Relaxed structures: F-43m GaN(110) on Pnnm In4Te3(010)

4 cells of GaN(110) on 1 of In4Te3(010), with [001] along [001]; the film is strained by +0.9% and −1.0% in the plane and +0.4% along its normal. The learned potential PET-MAD placed the film on the substrate, for up to three pairs of terminations. DFT then relaxed up to 6 Å on each side of the interface, with the rest of the substrate held and the rest of the film rigid, and the same atoms of each slab alone.

The strained slab of F-43m GaN(110) alone (48 Ga and 48 N atoms), relaxed in r2SCAN+rVV10:
96
Lattice="4.45 0 0 0 12.8343 0 0 0 30.72" pbc="T T F"
N 4.387 0.381 6.58
N 4.387 3.589 6.58
N 4.387 6.798 6.58
N 4.387 10.007 6.58
Ga 3.505 1.985 6.8
Ga 3.505 5.194 6.8
Ga 3.505 8.402 6.8
Ga 3.505 11.611 6.8
Ga 1.076 0.381 8.147
Ga 1.076 3.59 8.147
Ga 1.076 6.798 8.147
Ga 1.076 10.007 8.147
N 2.16 1.985 8.183
N 2.16 5.194 8.183
N 2.16 8.403 8.183
N 2.16 11.611 8.183
N 4.402 0.381 9.779
Ga 3.294 1.985 9.797
N 4.402 3.59 9.779
Ga 3.294 5.194 9.797
N 4.402 6.798 9.779
Ga 3.294 8.402 9.797
N 4.402 10.007 9.779
Ga 3.294 11.611 9.797
Ga 1.062 0.381 11.369
N 2.169 1.985 11.375
Ga 1.062 3.59 11.369
N 2.169 5.194 11.375
Ga 1.062 6.798 11.369
N 2.169 8.403 11.375
Ga 1.062 10.007 11.369
N 2.169 11.611 11.375
N 4.398 0.381 12.963
Ga 3.289 1.985 12.963
N 4.398 3.59 12.963
Ga 3.289 5.194 12.963
N 4.398 6.798 12.963
Ga 3.289 8.403 12.963
N 4.398 10.007 12.963
Ga 3.289 11.611 12.963
Ga 1.064 0.381 14.56
N 2.173 1.986 14.559
Ga 1.064 3.59 14.56
N 2.173 5.194 14.559
Ga 1.064 6.798 14.56
N 2.173 8.403 14.559
Ga 1.064 10.007 14.56
N 2.173 11.611 14.559
N 4.398 0.381 16.155
Ga 3.289 1.985 16.156
N 4.398 3.59 16.155
Ga 3.289 5.194 16.156
N 4.398 6.798 16.155
Ga 3.289 8.403 16.156
N 4.398 10.007 16.155
Ga 3.289 11.611 16.156
Ga 1.064 0.381 17.752
N 2.173 1.986 17.752
Ga 1.064 3.59 17.752
N 2.173 5.194 17.752
Ga 1.064 6.798 17.752
N 2.173 8.403 17.752
Ga 1.064 10.007 17.752
N 2.173 11.611 17.752
N 4.398 0.381 19.348
Ga 3.289 1.985 19.348
N 4.398 3.59 19.348
Ga 3.289 5.194 19.348
N 4.398 6.798 19.348
Ga 3.289 8.403 19.348
N 4.398 10.007 19.348
Ga 3.289 11.611 19.348
Ga 1.073 0.382 20.92
N 2.181 1.985 20.945
Ga 1.073 3.59 20.92
N 2.181 5.194 20.945
Ga 1.073 6.799 20.92
N 2.181 8.403 20.945
Ga 1.073 10.007 20.92
N 2.181 11.611 20.945
N 4.388 0.381 22.536
N 4.388 3.589 22.536
N 4.388 6.798 22.536
N 4.388 10.007 22.536
Ga 3.304 1.986 22.575
Ga 3.304 5.194 22.575
Ga 3.304 8.403 22.575
Ga 3.304 11.611 22.575
Ga 1.282 0.38 23.914
Ga 1.282 3.589 23.914
Ga 1.282 6.797 23.914
Ga 1.282 10.006 23.914
N 2.16 1.984 24.137
N 2.16 5.193 24.137
N 2.16 8.401 24.137
N 2.16 11.61 24.137
